Relaxed structures from a DFT study of gaseous GaCl2(NC4H8); name: dichloro(pyrrolidino)gallium

They can include metastable forms and fragments. An ion may have rearranged or come apart. Learned potentials proposed many of the starting structures.

The neutral form of GaCl2(NC4H8) (4 C, 2 Cl, 1 Ga, 8 H and 1 N atoms, singlet), relaxed in ωB97X-D3(BJ):
16
pbc="F F F"
Ga 2.316 -0.891 0.021
Cl 3.299 -1.34 -1.808
Cl 3.466 -0.805 1.804
C -1.159 0.781 -0.84
C -1.093 0.994 0.693
C -0.228 -0.172 1.214
N 0.557 -0.581 0.056
C -0.333 -0.496 -1.096
H -2.191 0.675 -1.208
H -0.71 1.635 -1.368
H -0.614 1.956 0.929
H -2.088 1 1.162
H -0.874 -1.007 1.547
H 0.419 0.104 2.06
H -0.997 -1.381 -1.127
H 0.233 -0.472 -2.039

The cation of GaCl2(NC4H8) (4 C, 2 Cl, 1 Ga, 8 H and 1 N atoms, charge +1, doublet), relaxed in ωB97X-D3(BJ):
16
pbc="F F F"
Ga -0.99 1.133 2.222
Cl -2.105 -0.199 3.356
Cl -0.456 3.13 2.39
C 0.485 -1.327 -0.924
C 0.625 0.057 -1.567
C 0.557 0.997 -0.362
N -0.271 0.311 0.611
C -0.494 -1.068 0.223
H 1.449 -1.675 -0.521
H 0.114 -2.095 -1.616
H -0.216 0.263 -2.249
H 1.556 0.183 -2.135
H 1.551 1.132 0.119
H 0.172 2.015 -0.539
H -1.554 -1.128 -0.11
H -0.422 -1.728 1.104

The anion of GaCl2(NC4H8) (4 C, 2 Cl, 1 Ga, 8 H and 1 N atoms, charge -1, doublet), relaxed in ωB97X-D3(BJ):
16
pbc="F F F"
Ga 2.253 -1.162 0.822
Cl 3.787 -0.741 -0.801
Cl 2.847 -0.066 2.723
C -1.008 0.543 -1.19
C -1.396 0.836 0.281
C -0.469 -0.091 1.101
N 0.67 -0.296 0.233
C 0.103 -0.525 -1.077
H -1.863 0.192 -1.793
H -0.612 1.45 -1.674
H -1.194 1.889 0.533
H -2.463 0.645 0.486
H -1.013 -1.041 1.324
H -0.158 0.344 2.064
H -0.357 -1.539 -1.172
H 0.873 -0.439 -1.86

The neutral form of GaCl(NC4H8) (4 C, 1 Cl, 1 Ga, 8 H and 1 N atoms, doublet), relaxed in ωB97X-D3(BJ):
15
pbc="F F F"
Ga 0.573 -2.421 1.169
Cl -0.695 -2.81 2.888
C -0.413 1.293 0.177
C 0.811 1.034 -0.737
C 0.762 -0.479 -1.025
N 0.048 -1.036 0.115
C -1.035 -0.101 0.407
H -0.097 1.736 1.133
H -1.138 1.985 -0.279
H 1.744 1.286 -0.211
H 0.785 1.63 -1.663
H 1.758 -0.933 -1.142
H 0.197 -0.67 -1.958
H -1.425 -0.247 1.425
H -1.873 -0.266 -0.298

The cation of GaCl(NC4H8) (4 C, 1 Cl, 1 Ga, 8 H and 1 N atoms, charge +1, singlet), relaxed in ωB97X-D3(BJ):
15
pbc="F F F"
Ga -0.234 -2.471 0.988
Cl -0.411 -4.349 1.737
C -0.596 1.362 -0.245
C 0.825 1.039 -0.714
C 0.84 -0.488 -0.77
N -0.082 -0.864 0.346
C -0.858 0.316 0.838
H -0.7 2.383 0.146
H -1.312 1.238 -1.073
H 1.564 1.4 0.019
H 1.069 1.482 -1.689
H 1.843 -0.913 -0.618
H 0.438 -0.854 -1.728
H -0.461 0.645 1.812
H -1.925 0.073 0.95

The anion of GaCl(NC4H8) (4 C, 1 Cl, 1 Ga, 8 H and 1 N atoms, charge -1, singlet), relaxed in ωB97X-D3(BJ):
15
pbc="F F F"
Ga 0.824 -2.481 1.134
Cl -0.838 -2.473 2.874
C -0.392 1.262 0.233
C 0.811 1.019 -0.713
C 0.719 -0.494 -1.033
N 0.015 -1.074 0.086
C -1.047 -0.136 0.368
H -0.047 1.612 1.219
H -1.093 2.02 -0.16
H 1.762 1.238 -0.2
H 0.774 1.646 -1.622
H 1.707 -0.968 -1.174
H 0.155 -0.625 -1.987
H -1.484 -0.324 1.359
H -1.868 -0.221 -0.384
